Relaxed crystal structures

ScIr3B (Pm-3m), relaxed in revTPSS:
{"group": "Pm-3m", "cell": {"a": 4.101}, "sites": [["Sc", "1a", 0, 0, 0], ["B", "1b", 0.5, 0.5, 0.5], ["Ir", "3c", 0, 0.5, 0.5]]}

ScW3Re (R3m), relaxed in r2SCAN:
{"group": "R3m", "cell": {"a": 4.475, "c": 14.02}, "sites": [["Sc", "3a", 0, 0, 0], ["W", "3a", 0, 0, 0.2057], ["Re", "3a", 0, 0, 0.4036], ["W", "3a", 0, 0, 0.5947], ["W", "3a", 0, 0, 0.7933]]}

ScIrTe3 (Pca21), relaxed in r2SCAN:
{"group": "Pca2_1", "cell": {"a": 7.154, "b": 10.28, "c": 7.006}, "sites": [["Ir", "4a", -0.0027, 0.8604, 0.034], ["Sc", "4a", 0.0207, 0.6591, 0.4339], ["Te", "4a", 0.1514, 0.9209, 0.396], ["Te", "4a", 0.1131, 0.6022, 0.0551], ["Te", "4a", 0.701, 0.761, 0.2403]]}

ScIrTe3 (Pna21), no spin, relaxed in r2SCAN:
{"group": "Pna2_1", "cell": {"a": 7.149, "b": 7.024, "c": 9.928}, "sites": [["Ir", "4a", -0.0243, -0.0038, 0.106], ["Sc", "4a", 0.3716, -0.0407, 0.8351], ["Te", "4a", 0.3185, 0.1561, 0.1494], ["Te", "4a", 0.0291, 0.1552, 0.8516], ["Te", "4a", 0.1762, 0.6941, 0.0138]]}

ScRu3B (Pm-3m), relaxed in r2SCAN:
{"group": "Pm-3m", "cell": {"a": 4.098}, "sites": [["Sc", "1a", 0, 0, 0], ["B", "1b", 0.5, 0.5, 0.5], ["Ru", "3c", 0, 0.5, 0.5]]}

ScIr3H (Pm-3m), relaxed in r2SCAN:
{"group": "Pm-3m", "cell": {"a": 3.97}, "sites": [["Sc", "1a", 0, 0, 0], ["H", "1b", 0.5, 0.5, 0.5], ["Ir", "3c", 0, 0.5, 0.5]]}

ScCoSi3 (Cmmm), relaxed in r2SCAN:
{"group": "Cmmm", "cell": {"a": 3.82, "b": 20.688, "c": 3.808}, "sites": [["Sc", "4j", 0, 0.3313, 0.5], ["Co", "4i", 0, 0.1114, 0], ["Si", "4j", 0, 0.057, 0.5], ["Si", "4i", 0, 0.2161, 0], ["Si", "4i", 0, 0.4428, 0]]}

ScOsSi3 (Cmmm), relaxed in revTPSS:
{"group": "Cmmm", "cell": {"a": 3.952, "b": 21.71, "c": 3.871}, "sites": [["Sc", "4j", 0, 0.3252, 0.5], ["Os", "4i", 0, 0.112, 0], ["Si", "4j", 0, 0.0531, 0.5], ["Si", "4i", 0, 0.2195, 0], ["Si", "4i", 0, 0.4462, 0]]}

ScIr3B (P4/mbm), relaxed in r2SCAN:
{"group": "P4/mbm", "cell": {"a": 9.177, "c": 3.242}, "sites": [["Sc", "4g", 0.3227, 0.8227, 0], ["Ir", "2a", 0, 0, 0], ["Ir", "8j", 0.2202, 0.0727, 0.5], ["Ir", "2c", 0, 0.5, 0.5], ["B", "4g", 0.1224, 0.6224, 0]]}

ScIr3B (P-6m2), relaxed in r2SCAN:
{"group": "P-6m2", "cell": {"a": 5.331, "c": 2.873}, "sites": [["Sc", "1a", 0, 0, 0], ["B", "1c", "1/3", "2/3", 0], ["Ir", "3k", 0.506, 0.494, 0.5]]}

ScIr3B (P63/mmc), relaxed in r2SCAN:
{"group": "P6_3/mmc", "cell": {"a": 5.332, "c": 5.842}, "sites": [["Sc", "2b", 0, 0, 0.25], ["B", "2c", "1/3", "2/3", 0.25], ["Ir", "6g", 0.5, 0, 0]]}

ScIr3B (Pbam), relaxed in r2SCAN:
{"group": "Pbam", "cell": {"a": 9.298, "b": 10.121, "c": 2.881}, "sites": [["Sc", "4g", 0.2241, 0.3635, 0], ["Ir", "2a", 0, 0, 0], ["Ir", "2d", 0, 0.5, 0.5], ["Ir", "4h", 0.0262, 0.769, 0.5], ["Ir", "4h", 0.2223, 0.1119, 0.5], ["B", "4g", 0.1096, 0.6317, 0]]}
